Relaxed structures from a DFT study of an O vacancy near the interface of amorphous Al2O3 on amorphous InGaZn4O7

They can include metastable forms and reference structures, such as a clean host or a free molecule. Learned potentials proposed many of the starting structures, and made any amorphous part.

A periodic cell (Al52Ga11In11O154Zn44, charge +2), relaxed in r2SCAN:
272
Lattice="11 0 0 0 11 0 0 0 25.5228" pbc="T T T"
Al 3.637 1.349 0.014
Zn 3.558 4.383 0.048
Zn 0.559 1.33 0.163
O 5.519 3.905 0.189
O 8.558 7.726 0.175
Al 10.686 4.56 0.355
Zn 2.238 6.983 0.42
Zn 10.506 7.875 0.44
Zn 5.091 8.632 0.402
Ga 6.652 0.482 0.539
O 7.014 9.715 0.591
In 7.556 5.796 0.684
O 3.215 8.854 0.804
Zn 8.615 2.305 1.412
O 2.98 5.578 1.434
O 6.003 7.18 1.439
O 3.94 1.857 1.683
O 10.419 1.538 1.787
O 6.874 1.356 2.139
O 7.734 3.963 2.063
O 10.833 4.44 2.147
O 0.885 7.573 2.079
In 7.735 8.426 2.118
In 5.683 3.166 2.268
Zn 4.455 6.482 2.369
Zn 1.342 5.656 2.562
O 8.68 6.574 2.562
Zn 2.354 8.882 2.623
Zn 10.692 10.857 2.706
O 9.536 9.325 2.923
Ga 3.05 0.934 3.028
O 1.659 10.671 2.995
Zn 0.31 2.727 3.15
O 4.825 4.825 3.306
Zn 10.463 7.635 3.465
In 8.923 4.779 3.618
O 3.791 7.886 3.592
O 6.955 9.593 3.628
O 2.135 2.389 3.792
O 4.385 10.953 3.817
Zn 6.303 0.604 3.856
O 5.446 2.462 4.389
O 1.923 5.442 4.431
Zn 5.248 8.965 4.368
Ga 8.652 10.007 4.565
O 10.276 0.156 4.713
O 10.16 3.324 4.689
In 3.381 3.807 4.662
Zn 5.709 5.707 4.783
O 0.923 8.392 4.773
O 9.922 6.301 4.994
Zn 2.577 7.277 5.007
Zn 1.051 10.349 5.072
O 7.536 4.984 5.25
O 7.667 0.406 5.364
O 6.327 7.359 5.451
Zn 4.301 0.478 5.709
In 0.337 4.798 5.7
Zn 9.39 1.553 5.835
Ga 8.104 6.856 5.817
O 8.891 8.64 5.79
In 6.407 3.234 6.133
O 4.62 4.636 6.075
O 2.441 0.186 6.168
O 5.104 9.725 6.177
In 10.764 7.986 6.492
O 1.784 3.508 6.568
O 3.199 7.744 6.765
Zn 1.436 1.588 6.912
Zn 6.665 10.704 6.904
O 5.398 1.412 7.085
O 8.149 2.456 7.092
Zn 5.223 8.026 7.05
O 0.504 6.18 7.338
Zn 2.728 9.572 7.438
O 10.636 1.418 7.509
O 0.712 9.502 7.463
O 8.591 6.837 7.66
Zn 4.568 4.966 7.999
Zn 2.327 6.707 8.11
O 6.176 3.974 8.215
Zn 9.627 2.843 8.402
Ga 1.886 3.759 8.434
O 5.487 6.702 8.411
O 6.781 9.643 8.513
Zn 4.149 1.18 8.561
Zn 6.871 2.198 8.633
Zn 7.19 5.638 8.625
Zn 10.963 10.837 8.61
Zn 10.133 5.767 8.738
O 2.44 2.038 8.847
O 2.964 5.086 8.993
O 3.831 10.266 8.956
In 8.377 8.442 9.099
O 0.21 3.944 9.161
O 8.69 4.523 9.171
O 2.135 7.828 9.618
O 9.422 10.162 9.696
O 5.619 1.426 9.946
O 8.462 2.066 10.039
Zn 5.617 10.283 10.033
O 10.146 7.219 10.08
Zn 5.509 7.465 10.119
O 1.038 10.932 10.272
O 7.387 7.087 10.398
In 2.729 9.543 10.649
Ga 8.381 0.361 10.724
Ga 8.223 3.793 10.787
Ga 0.856 7.279 10.777
In 2.057 1.623 10.947
Zn 0.056 4.266 11.078
O 3.615 3.123 11.316
O 4.612 8.595 11.263
Ga 5.368 2.551 11.371
Zn 10.656 9.954 11.381
O 7.005 10.401 11.405
O 6.527 4.004 11.478
O 1.224 5.709 11.648
O 3.43 0.213 11.748
Zn 8.79 6.983 11.735
Zn 2.804 4.727 11.777
O 9.354 4.889 11.822
O 1.1 8.719 11.925
O 0.505 2.615 12.019
O 9.505 0.319 12.213
O 9.41 8.612 12.693
Ga 10.019 1.89 13.021
Zn 7.882 9.784 13.036
O 5.518 1.676 13.114
O 8.347 2.678 13.142
Zn 4.903 8.261 13.087
Zn 7.433 4.604 13.202
Al 4.02 0.637 13.318
Zn 0.112 8.578 13.642
Zn 10.098 5.525 13.678
O 2.913 4.72 13.767
O 8.254 6.252 13.75
O 2.977 1.838 13.951
O 3.233 7.682 13.973
Zn 1.382 2.815 14.063
O 6.528 8.52 14.121
Zn 4.298 3.311 14.159
Ga 7.035 2.031 14.284
O 4.314 10.144 14.297
O 10.992 1.371 14.439
Al 2.354 6.239 14.449
O 0.548 6.795 14.39
O 6.223 3.894 14.541
O 10.839 4 14.464
O 7.215 10.942 14.627
O 1.276 9.793 14.675
Al 2.897 9.15 14.942
Al 7.699 7.408 15.007
Al 5.848 9.906 15.318
Al 0.337 0.07 15.496
O 9.152 7.803 15.947
O 7.856 1.92 15.969
O 9.721 10.415 15.966
Al 8.179 0.22 16.139
O 4.381 2.905 16.116
Al 6.098 4.879 16.074
O 4.379 5.409 16.147
O 6.696 6.536 16.13
Al 10.883 3.862 16.195
O 2.037 6.03 16.218
Al 0.362 6.78 16.202
O 1.588 3.237 16.345
Al 3.145 4.116 16.518
O 5.375 0.157 16.636
O 3.248 8.733 16.565
O 6.528 8.989 16.701
O 10.316 5.497 16.76
O 0.949 0.518 17.004
O 7.548 4.316 17.009
Al 9.828 8.995 17.03
O 0.471 8.305 17.091
Al 4.86 1.711 17.271
O 9.928 2.978 17.31
Al 1.621 1.932 17.641
Al 8.03 2.664 17.599
Al 3.525 6.289 17.567
Al 8.763 5.421 17.674
Al 6.447 7.486 17.777
O 7.78 10.993 17.85
Al 2.068 8.761 17.851
O 3.293 1.515 18.08
Al 6.141 10.248 18.057
O 6.196 2.469 18.216
O 3.153 4.6 18.191
O 5.091 6.495 18.434
O 7.832 6.643 18.545
O 2.511 7.255 18.631
O 9.571 9.459 18.717
O 2.263 10.088 18.941
O 1.111 2.882 19.035
O 8.831 1.93 19.118
O 5.918 8.798 19.061
Al 10.248 3.09 19.186
O 9.216 4.602 19.209
Al 8.999 0.162 19.308
O 5.181 0.204 19.377
Al 3.397 0.358 19.404
Al 5.804 3.1 19.8
Al 2.542 4.109 19.782
O 6.5 4.703 20.103
O 1.128 5.34 20.068
Al 5.223 5.922 20.11
Al 10.046 8.519 20.116
O 4.021 3.025 20.241
Al 8.176 5.658 20.219
O 0.77 8.422 20.202
O 10.72 0.29 20.318
Al 2.025 6.994 20.348
O 9.341 7.021 20.5
Al 1.216 10.161 20.511
Al 5.049 8.628 20.601
O 7.82 10.779 20.604
O 3.607 5.551 20.674
O 2.493 0.42 20.907
Al 6.193 0.332 20.961
O 10.51 3.075 21.016
O 3.332 8.319 21.004
O 6.049 2.072 21.219
O 5.89 7.154 21.198
Al 0.498 4.468 21.446
Al 10.769 1.47 21.723
O 9.584 9.198 21.698
O 5.318 9.97 21.676
Al 4.423 2.569 21.947
O 2.131 3.829 21.965
O 8.373 5.578 22.067
O 1.842 6.647 22.158
Al 9.054 7.316 22.236
Al 8.459 10.474 22.283
O 0.976 10.08 22.442
Al 3.295 5.335 22.528
O 9.262 1.133 22.57
Al 2.379 0.322 22.686
O 4.036 1.112 22.841
Al 2.993 8.056 22.781
O 4.729 4.074 22.853
O 6.862 0.301 22.999
O 1.104 1.645 22.959
O 10.763 4.861 23.006
O 7.643 7.977 23.005
Al 5.998 7.219 23.105
O 4.235 6.814 23.173
O 10.451 7.502 23.332
O 7.552 3.384 23.417
Al 8.942 4.596 23.38
Al 10.643 9.313 23.437
Al 5.091 10.52 23.424
O 3.292 9.812 23.513
Al 7.904 1.665 23.566
Al 0.834 6.358 23.694
Al 1.657 3.279 23.756
Al 6.053 4.228 24.036
O 8.992 9.948 23.951
O 2.281 5.071 24.076
O 5.766 8.848 24.12
O 6.569 5.885 24.22
O 1.956 7.848 24.258
Al 7.715 8.884 24.58
O 3.052 2.741 24.722
Al 2.136 9.555 25.029
O 5.064 0.38 25.116
O 0.418 3.165 25.099
O 9.069 4.708 25.161
O 0.317 9.523 25.151
O 8.001 1.47 25.288
O 2.186 0.331 25.414
O 0.354 6.125 25.453

A periodic cell (Al52Ga11In11O154Zn44, charge -2), relaxed in r2SCAN:
272
Lattice="11 0 0 0 11 0 0 0 25.5228" pbc="T T T"
Al 3.603 1.347 0.032
O 5.487 3.871 0.145
Zn 3.541 4.386 0.054
Zn 0.544 1.334 0.243
O 8.55 7.75 0.159
Al 10.664 4.569 0.341
Zn 2.197 6.988 0.423
Zn 5.066 8.622 0.389
Ga 6.617 0.49 0.516
Zn 10.492 7.89 0.48
O 6.99 9.72 0.579
In 7.54 5.792 0.682
O 3.183 8.854 0.785
Zn 8.598 2.279 1.449
O 2.978 5.596 1.436
O 5.982 7.194 1.414
O 3.939 1.852 1.687
O 10.401 1.526 1.828
O 7.722 3.957 2.05
O 6.848 1.347 2.12
O 10.848 4.454 2.12
O 0.87 7.588 2.079
In 7.735 8.433 2.14
In 5.67 3.181 2.301
Zn 4.455 6.497 2.406
O 8.639 6.552 2.515
Zn 1.348 5.66 2.615
Zn 2.367 8.889 2.667
Zn 10.725 10.884 2.839
O 9.543 9.331 2.985
O 1.679 10.674 3.013
Ga 3.051 0.948 3.068
Zn 0.321 2.763 3.178
O 4.863 4.863 3.355
In 8.924 4.799 3.637
Zn 10.527 7.682 3.562
O 3.803 7.9 3.634
O 6.962 9.558 3.69
O 2.155 2.427 3.8
O 4.422 10.958 3.8
Zn 6.344 0.59 3.853
O 5.46 2.466 4.431
O 1.931 5.468 4.479
Zn 5.238 8.981 4.48
Ga 8.671 10 4.648
O 10.173 3.34 4.704
In 3.4 3.843 4.734
O 10.307 0.148 4.82
O 0.978 8.405 4.841
Zn 5.739 5.783 4.854
O 9.935 6.345 5.019
Zn 2.63 7.275 5.109
O 7.559 5.024 5.277
Zn 1.072 10.357 5.267
O 7.685 0.433 5.37
O 6.372 7.409 5.621
Zn 4.375 0.656 5.655
In 0.345 4.816 5.797
Zn 9.464 1.614 5.894
Ga 8.16 6.87 5.93
O 8.941 8.674 5.91
O 4.679 4.683 6.121
O 2.528 0.324 6.16
In 6.482 3.268 6.185
O 5.015 9.799 6.248
In 10.825 8.009 6.61
O 1.908 3.61 6.684
O 3.331 7.718 6.851
Zn 6.655 10.797 6.921
Zn 1.551 1.692 7.002
O 5.47 1.476 7.095
O 8.239 2.491 7.148
Zn 5.414 8.151 7.289
Zn 2.997 9.653 7.332
O 0.895 9.575 7.422
O 0.603 6.221 7.456
O 10.753 1.507 7.608
O 8.696 6.829 7.768
Zn 4.7 5.136 7.993
O 6.27 4.046 8.238
Zn 2.387 6.818 8.238
O 6.767 9.575 8.421
Zn 9.729 2.903 8.529
Ga 2.024 3.86 8.548
Zn 4.273 1.198 8.592
O 5.58 6.763 8.637
Zn 0.108 10.857 8.628
Zn 7.014 2.33 8.76
Zn 7.318 5.629 8.83
Zn 10.266 5.741 8.922
O 2.628 2.155 8.963
O 3.916 10.308 8.972
In 8.384 8.489 9.138
O 3.159 5.147 9.194
O 0.437 4.032 9.433
O 8.819 4.492 9.371
O 9.548 10.149 9.684
O 2.371 7.749 9.871
O 5.72 1.422 9.958
O 8.571 2.066 10.084
Zn 5.706 10.169 10.063
O 10.434 7.159 10.26
O 1.196 10.979 10.28
Zn 5.544 7.149 10.532
O 7.535 7.096 10.466
In 2.873 9.613 10.706
Ga 8.565 0.379 10.791
In 2.173 1.719 10.999
Ga 1.082 7.272 11.05
Ga 8.441 3.724 11.104
Zn 3.595 5.225 11.22
O 4.769 8.764 11.299
O 7.18 10.358 11.324
Ga 5.46 2.511 11.386
O 6.619 3.976 11.383
Zn 0.455 4.424 11.371
Zn 10.8 10 11.389
O 3.786 3.285 11.649
Zn 8.993 6.945 11.746
O 3.518 0.334 11.82
O 9.653 4.956 11.852
O 1.762 5.795 12.052
O 1.188 8.814 12.056
O 9.764 0.422 12.184
O 0.743 2.678 12.177
Zn 6.275 5.449 12.68
O 9.384 8.645 12.673
O 8.469 2.681 12.883
Zn 4.806 7.602 12.936
Zn 7.72 9.575 12.994
O 5.669 1.634 13.124
Ga 10.184 1.984 13.107
Al 4.15 0.557 13.421
O 7.962 6.218 13.589
Zn 0.004 8.588 13.681
Zn 9.611 5.254 13.791
Zn 4.269 3.325 13.895
O 3.06 7.511 13.856
Al 1.996 6.083 14.002
Ga 7.102 2.494 14.089
Zn 1.565 2.689 14.148
O 6.311 8.305 14.105
O 2.693 4.446 14.239
O 0.225 6.676 14.229
O 3.208 1.696 14.277
O 6.144 4.129 14.276
O 4.222 10.012 14.336
O 0.195 1.249 14.408
O 10.528 3.743 14.4
O 7.205 10.604 14.598
O 1.25 9.619 14.82
Al 7.561 7.301 14.945
Al 2.879 8.92 14.9
Al 5.773 9.747 15.236
Al 0.37 10.992 15.535
O 7.778 1.896 15.734
O 9.018 7.83 15.837
Al 8.12 0.188 15.945
O 9.71 10.428 15.941
Al 5.874 4.777 16.011
O 4.34 5.708 15.995
O 1.831 6.031 16.004
Al 0.189 6.714 16.049
O 4.582 3.261 16.122
Al 10.751 3.785 16.112
Al 2.975 4.424 16.126
O 6.828 6.369 16.233
O 1.485 3.259 16.255
O 5.314 0.169 16.544
O 10.093 5.431 16.591
O 3.177 8.424 16.563
O 6.325 8.9 16.698
O 7.38 4.149 16.938
O 0.906 0.527 17.044
Al 9.714 8.971 16.952
Al 4.819 1.796 17.065
O 0.318 8.205 17.053
O 9.838 2.858 17.229
Al 3.471 6.495 17.377
Al 1.603 1.996 17.519
Al 7.942 2.533 17.499
Al 8.498 5.396 17.5
O 7.725 0.018 17.698
Al 6.39 7.465 17.787
Al 1.917 8.669 17.801
O 3.275 1.539 17.923
O 3.058 4.722 17.919
Al 6.061 10.256 17.965
O 6.146 2.335 18.177
O 4.988 6.571 18.422
O 7.748 6.609 18.567
O 2.394 7.208 18.608
O 9.461 9.431 18.654
O 2.208 10.041 18.829
O 1.073 2.936 18.914
O 8.758 1.905 19.079
Al 10.17 3.08 19.085
O 9.134 4.578 19.059
O 5.971 8.83 19.074
Al 8.918 0.143 19.223
Al 3.317 0.351 19.244
O 5.075 0.138 19.327
Al 2.491 4.186 19.477
Al 5.718 3.088 19.695
O 6.426 4.684 20.025
Al 9.984 8.502 20.05
O 3.92 3.092 20.087
O 1.109 5.298 20.051
Al 8.162 5.622 20.134
Al 5.167 5.927 20.058
O 0.71 8.415 20.14
O 10.657 0.259 20.246
Al 2.004 6.965 20.32
O 9.331 6.984 20.45
Al 1.164 10.146 20.417
O 7.739 10.806 20.541
O 3.546 5.57 20.615
Al 5.026 8.635 20.561
O 2.431 0.417 20.784
Al 6.091 0.341 20.874
O 10.5 3.038 20.922
O 3.294 8.329 20.966
O 5.894 2.07 21.128
O 5.841 7.146 21.171
Al 0.543 4.369 21.412
O 9.494 9.184 21.624
Al 10.721 1.438 21.655
O 5.285 9.97 21.657
Al 4.245 2.624 21.832
O 2.162 3.762 22.018
O 8.347 5.543 22.004
O 1.815 6.639 22.128
Al 9.013 7.293 22.177
Al 8.39 10.481 22.217
O 0.925 10.069 22.354
O 9.214 1.128 22.511
Al 3.263 5.326 22.498
Al 2.329 0.316 22.585
O 3.949 1.138 22.749
Al 2.959 8.059 22.747
O 4.697 4.08 22.788
O 1.05 1.623 22.901
O 10.758 4.816 22.945
O 6.818 0.322 22.967
O 7.616 7.935 22.994
O 4.198 6.816 23.137
Al 5.961 7.207 23.078
Al 8.925 4.583 23.335
O 10.426 7.489 23.251
O 7.528 3.371 23.378
Al 10.601 9.3 23.384
Al 5.051 10.545 23.386
O 3.24 9.832 23.47
Al 7.88 1.654 23.553
Al 0.808 6.353 23.663
Al 1.628 3.259 23.764
O 8.945 9.943 23.882
Al 6.013 4.208 23.995
O 2.256 5.078 24.069
O 5.735 8.856 24.091
O 6.525 5.867 24.186
O 1.935 7.847 24.229
Al 7.687 8.879 24.56
O 3.017 2.735 24.732
Al 2.102 9.56 25.012
O 5.029 0.404 25.066
O 0.381 3.152 25.088
O 9.056 4.726 25.109
O 0.281 9.513 25.083
O 7.987 1.466 25.274
O 2.154 0.327 25.437
O 0.319 6.14 25.415

A periodic cell (Al52Ga11In11O154Zn44, charge -1, net moment 1 μB), relaxed in r2SCAN:
272
Lattice="11 0 0 0 11 0 0 0 25.5228" pbc="T T T"
Al 3.608 1.349 0.046
Zn 3.549 4.391 0.05
Zn 0.548 1.335 0.234
O 5.497 3.88 0.159
O 8.553 7.755 0.166
Al 10.67 4.574 0.345
Zn 2.217 6.98 0.402
Zn 5.073 8.627 0.384
Ga 6.627 0.496 0.515
Zn 10.501 7.897 0.459
O 6.994 9.726 0.581
In 7.551 5.806 0.675
O 3.191 8.847 0.789
Zn 8.606 2.29 1.441
O 2.983 5.6 1.44
O 5.993 7.197 1.423
O 3.946 1.859 1.702
O 10.411 1.54 1.84
O 6.858 1.355 2.123
O 7.74 3.97 2.06
O 10.849 4.463 2.13
O 0.868 7.596 2.086
In 7.738 8.445 2.133
In 5.683 3.19 2.292
Zn 4.457 6.508 2.399
O 8.665 6.577 2.538
Zn 1.349 5.68 2.602
Zn 2.363 8.892 2.653
Zn 10.726 10.891 2.834
O 9.539 9.348 2.98
O 1.678 10.676 3.038
Ga 3.052 0.95 3.07
Zn 0.327 2.773 3.177
O 4.868 4.873 3.347
Zn 10.505 7.681 3.549
In 8.932 4.812 3.642
O 3.801 7.904 3.634
O 6.954 9.561 3.685
O 2.157 2.431 3.808
O 4.416 10.97 3.82
Zn 6.332 0.602 3.854
O 5.476 2.488 4.414
O 1.94 5.467 4.466
Zn 5.246 8.969 4.483
Ga 8.66 10.005 4.636
O 10.189 3.358 4.711
In 3.413 3.845 4.708
O 10.297 0.156 4.819
O 0.956 8.392 4.845
Zn 5.736 5.776 4.854
O 9.945 6.329 5.035
Zn 2.621 7.287 5.099
O 7.56 5.027 5.278
Zn 1.054 10.343 5.26
O 7.675 0.432 5.371
O 6.359 7.399 5.627
Zn 4.351 0.609 5.681
In 0.363 4.824 5.779
Zn 9.458 1.596 5.913
Ga 8.145 6.867 5.936
O 8.934 8.658 5.87
O 4.664 4.674 6.115
O 2.501 0.297 6.176
In 6.475 3.258 6.182
O 5.021 9.781 6.249
In 10.799 7.986 6.608
O 1.877 3.602 6.679
O 3.308 7.715 6.847
Zn 6.651 10.79 6.923
Zn 1.548 1.678 7.02
O 5.45 1.47 7.079
O 8.233 2.49 7.144
Zn 5.401 8.152 7.304
O 0.589 6.198 7.447
O 0.854 9.552 7.426
Zn 2.95 9.631 7.359
O 10.743 1.501 7.611
O 8.707 6.854 7.768
Zn 4.695 5.132 7.989
O 6.267 4.049 8.22
Zn 2.374 6.806 8.233
O 6.765 9.57 8.419
Zn 9.726 2.89 8.544
Ga 2.011 3.851 8.543
Zn 4.272 1.19 8.596
O 5.573 6.757 8.638
Zn 0.097 10.848 8.635
Zn 7.012 2.343 8.768
Zn 7.312 5.632 8.839
O 2.614 2.143 8.936
Zn 10.256 5.737 8.935
O 3.902 10.3 8.964
O 3.144 5.143 9.17
In 8.37 8.491 9.178
O 0.424 4.027 9.424
O 8.809 4.487 9.362
O 9.539 10.151 9.683
O 2.34 7.757 9.849
O 5.72 1.419 9.95
O 8.565 2.063 10.081
Zn 5.695 10.157 10.065
O 10.417 7.166 10.253
O 1.191 10.981 10.277
Zn 5.522 7.107 10.548
O 7.522 7.074 10.468
In 2.863 9.606 10.708
Ga 8.556 0.379 10.794
In 2.177 1.716 10.996
Ga 1.067 7.274 11.046
Ga 8.434 3.721 11.108
Zn 3.588 5.214 11.22
O 4.76 8.75 11.281
O 7.182 10.334 11.311
Ga 5.446 2.51 11.382
O 6.608 3.974 11.368
Zn 0.452 4.418 11.372
Zn 10.796 10.008 11.403
O 3.763 3.271 11.595
O 3.527 0.327 11.804
O 9.649 4.955 11.843
Zn 8.982 6.941 11.758
O 1.755 5.794 12.034
O 1.186 8.815 12.05
O 9.752 0.427 12.184
O 0.738 2.673 12.163
Zn 6.278 5.44 12.682
O 9.387 8.65 12.66
O 8.463 2.682 12.873
Zn 4.804 7.637 12.946
Zn 7.725 9.58 12.999
O 5.662 1.641 13.118
Ga 10.181 1.988 13.11
Al 4.15 0.548 13.412
O 7.963 6.219 13.58
Zn 0 8.585 13.684
Zn 9.615 5.252 13.789
O 3.057 7.51 13.848
Zn 4.281 3.305 13.948
Al 1.995 6.079 14.001
Ga 7.104 2.494 14.089
Zn 1.564 2.687 14.144
O 6.319 8.307 14.102
O 2.7 4.441 14.225
O 0.218 6.67 14.213
O 3.201 1.684 14.261
O 6.149 4.132 14.275
O 4.226 10.003 14.328
O 0.201 1.24 14.395
O 10.521 3.73 14.391
O 7.204 10.612 14.593
O 1.249 9.613 14.817
Al 7.568 7.301 14.944
Al 2.878 8.915 14.902
Al 5.776 9.752 15.239
Al 0.372 10.989 15.531
O 7.781 1.899 15.729
O 9.036 7.824 15.824
Al 8.123 0.191 15.944
O 9.711 10.425 15.936
Al 5.879 4.783 16.015
O 4.339 5.707 15.992
O 1.82 6.025 15.983
Al 0.178 6.715 16.038
O 4.583 3.257 16.115
Al 10.748 3.779 16.107
Al 2.964 4.434 16.122
O 1.484 3.258 16.247
O 6.828 6.373 16.228
O 5.316 0.168 16.541
O 10.091 5.424 16.579
O 3.181 8.417 16.562
O 6.345 8.903 16.695
O 7.381 4.15 16.942
O 0.909 0.528 17.038
Al 9.718 8.969 16.951
Al 4.822 1.796 17.069
O 0.322 8.2 17.051
O 9.838 2.855 17.228
Al 3.487 6.498 17.384
Al 1.605 1.996 17.515
Al 7.943 2.53 17.502
Al 8.508 5.388 17.506
O 7.729 0.029 17.697
Al 6.401 7.467 17.788
Al 1.919 8.664 17.802
O 3.277 1.541 17.921
O 3.058 4.727 17.914
Al 6.068 10.258 17.965
O 6.147 2.339 18.179
O 5.001 6.567 18.423
O 7.76 6.609 18.564
O 2.404 7.207 18.61
O 9.462 9.432 18.653
O 2.21 10.04 18.826
O 1.076 2.938 18.909
O 8.761 1.909 19.086
Al 10.175 3.079 19.087
O 9.145 4.58 19.063
O 5.973 8.831 19.073
Al 8.924 0.146 19.225
Al 3.319 0.351 19.24
O 5.078 0.139 19.321
Al 2.494 4.186 19.47
Al 5.723 3.093 19.698
O 6.435 4.688 20.032
O 3.924 3.1 20.088
O 1.119 5.296 20.057
Al 8.17 5.623 20.136
Al 5.175 5.931 20.064
O 0.714 8.414 20.14
Al 9.987 8.504 20.05
O 10.661 0.258 20.248
Al 2.011 6.965 20.323
Al 1.169 10.145 20.413
O 9.332 6.988 20.454
O 7.742 10.809 20.544
O 3.554 5.577 20.622
Al 5.03 8.642 20.563
O 2.435 0.42 20.782
Al 6.092 0.345 20.862
O 10.511 3.036 20.927
O 3.298 8.336 20.971
O 5.894 2.072 21.131
O 5.845 7.153 21.177
Al 0.553 4.366 21.416
O 9.501 9.186 21.63
Al 10.728 1.435 21.658
O 5.288 9.98 21.658
Al 4.246 2.63 21.834
O 2.171 3.761 22.032
O 8.355 5.544 22.011
O 1.82 6.641 22.133
Al 9.017 7.295 22.18
Al 8.393 10.485 22.218
O 0.934 10.068 22.353
O 9.22 1.13 22.515
Al 3.271 5.331 22.502
Al 2.336 0.318 22.578
Al 2.962 8.066 22.748
O 3.951 1.145 22.756
O 4.702 4.082 22.8
O 1.054 1.619 22.915
O 6.824 0.324 22.983
O 10.769 4.813 22.955
O 7.621 7.935 23.001
O 4.201 6.823 23.147
Al 5.965 7.212 23.08
Al 8.935 4.583 23.337
O 10.428 7.491 23.262
O 7.536 3.374 23.39
Al 10.605 9.306 23.378
Al 5.057 10.559 23.386
O 3.244 9.842 23.481
Al 7.889 1.657 23.555
Al 0.811 6.355 23.662
Al 1.633 3.26 23.769
O 8.951 9.946 23.886
Al 6.021 4.212 23.999
O 2.264 5.083 24.079
O 5.742 8.863 24.093
O 6.526 5.873 24.199
O 1.936 7.856 24.231
Al 7.691 8.885 24.557
O 3.015 2.735 24.749
Al 2.109 9.566 25.015
O 5.035 0.411 25.077
O 0.384 3.154 25.1
O 9.062 4.732 25.117
O 0.286 9.525 25.084
O 8.001 1.471 25.279
O 0.328 6.143 25.423
O 2.161 0.323 25.483
